Relaxed surfaces of Fe7Ga5Al19 (R3)

Miller indices refer to the conventional cell with roughly a = 10.7 Å, c = 13.1 Å. A slab's termination, or an adsorbate's site, needn't be the most stable one. Unless it was free, the lattice is the bulk crystal's, which may come from another functional.

A (10-11) slab (38 Al, 14 Fe and 10 Ga atoms), relaxed in r2SCAN with the first 25 atoms held:
62
Lattice="7.5572 0 0 0.0164 7.5572 0 0 0 29.1435" pbc="T T F"
Fe 3.798 7.549 11.638
Al 0.013 2.344 11.772
Al 0.021 5.212 11.775
Ga 3.799 3.775 13.027
Ga 0 0 13.147
Al 2.347 1.359 13.127
Al 5.218 1.37 13.137
Fe 1.517 3.772 13.135
Fe 6.085 3.787 13.13
Al 2.362 6.185 13.134
Al 5.23 6.182 13.136
Al 0.018 2.339 14.516
Al 0.034 5.21 14.506
Fe 3.79 7.537 14.627
Al 2.486 2.391 15.541
Ga 5.165 2.398 15.55
Al 2.472 5.101 15.535
Al 5.179 5.077 15.543
Al 1.397 7.542 15.488
Al 6.209 7.542 15.489
Fe 0.028 1.472 16.934
Ga 0.137 3.757 16.922
Fe 3.805 3.76 16.915
Fe 0.033 6.04 16.919
Ga 3.806 7.429 16.912
Fe 3.811 7.163 7.259
Ga 4.19 1.89 7.553
Al 1.386 0.032 7.944
Al 6.147 0.13 8.023
Al 2.269 5.262 8.085
Al 5.233 5.298 8.077
Al 1.792 2.566 8.302
Fe 3.761 3.669 9.098
Ga 7.202 3.73 9.085
Fe 7.553 6.015 9.347
Fe 0.043 1.411 9.462
Ga 3.777 7.165 9.463
Al 5.283 2.147 10.156
Al 2.657 2.192 10.704
Al 2.354 4.879 10.713
Al 5.156 4.843 10.77
Al 6.209 7.411 10.826
Al 1.397 7.456 10.799
Al 5.181 2.417 18.239
Al 2.487 2.399 18.272
Al 2.469 5.079 18.283
Al 5.174 5.076 18.263
Al 1.41 7.53 18.363
Al 6.217 7.528 18.361
Al 0.036 2.311 19.201
Al 0.035 5.208 19.204
Fe 3.816 7.526 19.324
Fe 1.53 3.754 20.464
Fe 6.097 3.756 20.468
Al 2.315 1.406 20.709
Al 5.296 1.413 20.692
Al 2.321 6.1 20.712
Al 5.304 6.097 20.702
Ga 3.813 3.753 20.811
Ga 0.038 7.532 21.309
Al 0.029 2.432 21.822
Al 0.034 5.075 21.825

A (10-11) slab (38 Al, 14 Fe and 10 Ga atoms), relaxed in r2SCAN with the first 25 atoms held:
62
Lattice="7.5572 0 0 0.0164 7.5572 0 0 0 29.1204" pbc="T T F"
Fe 0.028 1.472 12.232
Ga 0.137 3.757 12.22
Fe 3.805 3.76 12.214
Fe 0.033 6.04 12.218
Ga 3.806 7.429 12.211
Al 2.467 2.377 13.547
Al 5.178 2.383 13.527
Al 2.461 5.107 13.564
Al 5.191 5.09 13.552
Al 1.4 7.533 13.654
Al 6.226 7.526 13.658
Fe 3.814 7.532 14.493
Al 0.029 2.327 14.627
Al 0.038 5.195 14.63
Ga 3.816 3.759 15.882
Al 2.364 1.343 15.983
Al 5.235 1.353 15.992
Fe 1.534 3.756 15.991
Fe 6.101 3.771 15.986
Al 2.378 6.169 15.99
Al 5.246 6.165 15.992
Ga 0.032 7.541 16.003
Al 0.035 2.323 17.372
Al 0.05 5.193 17.362
Fe 3.806 7.521 17.483
Al 0.009 2.438 7.317
Al 0.016 5.086 7.311
Ga 0.016 7.544 7.83
Ga 3.795 3.767 8.259
Al 2.301 1.413 8.402
Al 5.262 1.428 8.431
Al 2.31 6.106 8.404
Al 5.277 6.107 8.42
Fe 1.515 3.758 8.669
Fe 6.082 3.776 8.661
Fe 3.787 7.526 9.806
Al 0.021 2.316 9.941
Al 0.033 5.216 9.929
Al 2.495 2.409 10.822
Ga 5.163 2.417 10.848
Al 2.478 5.087 10.825
Al 5.172 5.068 10.843
Al 1.404 7.54 10.772
Al 6.205 7.541 10.777
Al 2.472 4.668 18.267
Al 5.266 4.767 18.349
Al 1.41 7.357 18.299
Al 6.204 7.402 18.318
Al 4.88 2.099 18.464
Al 2.293 2.055 19.107
Ga 3.807 6.899 19.608
Fe 7.538 1.343 19.679
Fe 0.031 5.971 19.779
Ga 0.306 3.679 19.953
Fe 3.849 3.624 20.073
Ga 5.842 2.524 20.857
Al 2.211 5.161 20.988
Al 5.507 5.157 20.994
Al 1.417 0.028 21.115
Al 6.108 0.001 21.164
Al 3.536 1.641 21.56
Fe 3.771 6.873 21.81

A (11-20) slab (38 Al, 14 Fe and 10 Ga atoms), relaxed in r2SCAN with the first 23 atoms held:
62
Lattice="7.5572 0 0 -0.0328 10.6758 0 0 0 24.1547" pbc="T T F"
Al 2.38 10.642 10.524
Al 5.09 10.651 10.506
Al 1.364 7.008 10.761
Al 6.177 7.007 10.762
Fe -0.028 9.082 10.793
Fe 3.784 6.395 11.367
Al 2.344 4.382 11.46
Al 5.212 4.383 11.464
Al -0.005 2.733 11.735
Fe 3.785 0.009 12.426
Ga 7.453 0.012 12.42
Al 2.399 1.896 12.423
Al 5.129 1.916 12.426
Ga 0 5.362 12.426
Al 5.071 8.744 12.428
Ga 2.393 8.756 12.426
Al -0.018 7.983 13.115
Al 2.339 6.321 13.403
Al 5.21 6.307 13.402
Fe 3.776 4.287 13.486
Fe 0 1.622 14.037
Al 1.364 3.691 14.072
Al 6.19 3.693 14.08
Ga 7.515 0.154 6.988
Ga 6.064 6.238 7.007
Al 1.457 6.462 6.992
Ga 2.486 3.508 7.142
Fe 3.713 5.533 7.086
Al 3.792 7.873 7.235
Al 5.139 3.669 7.585
Al 0.057 2.649 7.683
Al 5.19 0.942 7.967
Al 2.321 0.987 7.975
Fe 3.726 9.832 8.491
Al 1.369 8.974 8.583
Al 6.116 8.988 8.599
Fe 7.515 6.953 8.739
Al 2.267 5.25 9.049
Al 4.771 5.758 9.16
Al 7.358 4.673 9.612
Al 0.01 0.691 9.74
Fe 6.063 2.626 9.686
Fe 1.452 2.763 9.732
Ga 3.749 2.463 9.844
Ga 3.728 8.215 10.014
Al 5.091 0.04 14.37
Al 2.457 0.051 14.366
Al -0.031 10.054 15.041
Fe 1.456 8.016 15.08
Fe 6.049 8.026 15.071
Ga 3.777 2.717 15.182
Al 7.535 6.063 15.166
Ga 3.757 7.817 15.356
Al 2.411 5.246 15.919
Al 5.096 5.251 15.904
Fe 0.005 3.752 15.997
Al 1.414 1.759 16.197
Al 6.145 1.757 16.192
Fe 3.781 0.786 16.428
Al 2.273 9.66 16.753
Al 5.231 9.66 16.758
Al -0.025 8.245 16.927

A (11-23) slab (76 Al, 28 Fe and 20 Ga atoms), relaxed in r2SCAN with the first 50 atoms held:
124
Lattice="7.5572 0 0 0.0164 16.913 0 0 0 27.9971" pbc="T T F"
Fe 0.012 9.784 11.299
Al 0.005 5.283 11.731
Al 5.163 13.631 11.665
Al 2.456 13.656 11.669
Al 1.367 7.81 11.902
Al 6.193 7.803 11.903
Fe 3.773 16.241 11.945
Ga 3.783 3.439 12.209
Fe 1.501 3.387 12.305
Fe 6.069 3.403 12.307
Ga 0.12 11.834 12.309
Fe 3.789 11.84 12.305
Fe 3.782 7.435 12.653
Al 1.38 15.86 12.717
Al 6.193 15.86 12.718
Al 0.002 1.488 12.9
Al 2.451 10.007 12.879
Al 5.161 10.021 12.864
Fe 0.017 13.877 13.327
Al 2.345 5.546 13.382
Al 5.213 5.542 13.383
Al 2.469 1.076 13.84
Al 0.013 9.479 13.823
Ga 5.148 1.079 13.851
Ga 3.79 15.123 13.941
Ga 7.557 6.768 14.007
Al 2.444 12.442 14.114
Al 5.175 12.432 14.096
Al 0.018 4.061 14.174
Al 2.347 7.993 14.596
Al 5.218 7.998 14.61
Fe 0.028 16.545 14.676
Al 2.456 3.504 15.046
Al 5.163 3.478 15.042
Al 0.021 12.044 15.108
Fe 3.773 6.089 15.322
Al 1.383 14.571 15.279
Al 6.209 14.563 15.279
Ga 3.799 10.199 15.586
Ga 0.12 1.682 15.686
Fe 3.789 1.687 15.681
Fe 1.517 10.148 15.682
Fe 6.085 10.164 15.684
Fe 3.798 14.196 16.029
Al 1.38 5.708 16.094
Al 6.193 5.708 16.095
Al 5.178 16.782 16.241
Al 0.018 8.249 16.277
Al 2.467 16.767 16.256
Fe 0.017 3.725 16.703
Ga 7.511 10.354 7.066
Al 2.235 4.06 7.278
Al 7.562 12.926 7.257
Ga 5.718 4.128 7.399
Al 2.325 11.433 7.825
Al 5.185 11.431 7.838
Fe 0.177 3.026 8.073
Al 3.098 7.311 8.213
Al 7.571 15.303 8.448
Al 1.487 1.061 8.497
Al 6.208 1.066 8.463
Al 5.673 6.714 8.514
Fe 3.892 5.104 8.67
Fe 3.729 9.658 8.683
Ga 3.781 13.586 8.726
Ga 0.359 5.231 8.763
Fe 1.489 13.419 9.081
Fe 6.087 13.427 9.071
Al 1.347 9.08 9.239
Al 6.197 9.162 9.275
Fe 3.822 0.862 9.409
Al 5.034 3.144 9.633
Al 7.563 11.573 9.641
Al 2.415 3.283 9.7
Al 2.424 15.714 9.806
Al 5.176 15.71 9.797
Fe 7.526 7.141 10.003
Al 2.47 11.222 10.445
Al 7.541 2.745 10.455
Al 2.415 5.872 10.531
Ga 5.128 11.275 10.458
Ga 0.016 16.894 10.594
Ga 3.792 8.579 10.673
Al 5.108 5.601 10.766
Al 0.019 14.209 10.865
Al 2.325 1.189 11.243
Al 5.248 1.169 11.279
Al 5.227 12.339 16.735
Al 2.312 12.384 16.73
Al 0.029 16.222 17.127
Ga 3.773 4.822 17.235
Al 2.598 7.805 17.185
Ga 7.56 13.554 17.386
Al 2.453 2.249 17.503
Al 5.163 2.302 17.486
Al 0.015 10.839 17.507
Ga 5.231 7.56 17.575
Fe 0.077 6.367 17.973
Al 5.218 10.146 18.224
Al 2.467 10.26 18.179
Al 2.389 14.734 18.202
Al 5.168 14.742 18.164
Al 0.013 1.97 18.359
Fe 3.748 12.682 18.609
Al 1.417 4.403 18.687
Al 6.174 4.51 18.696
Fe 1.479 0.124 18.877
Fe 6.095 0.131 18.878
Ga 3.784 0.029 19.078
Ga 7.423 8.315 19.123
Fe 3.833 3.895 19.305
Fe 3.674 8.464 19.365
Al 1.926 6.789 19.508
Al 1.368 12.389 19.549
Al 6.114 12.485 19.475
Al 7.56 15.127 19.571
Al 4.444 6.211 19.871
Fe 7.375 10.46 19.859
Al 2.335 2.127 20.129
Al 5.236 2.109 20.108
Ga 3.879 11.172 20.375
Al 1.802 9.451 20.617
Al 0.012 0.74 20.663
Al 5.544 9.173 20.703
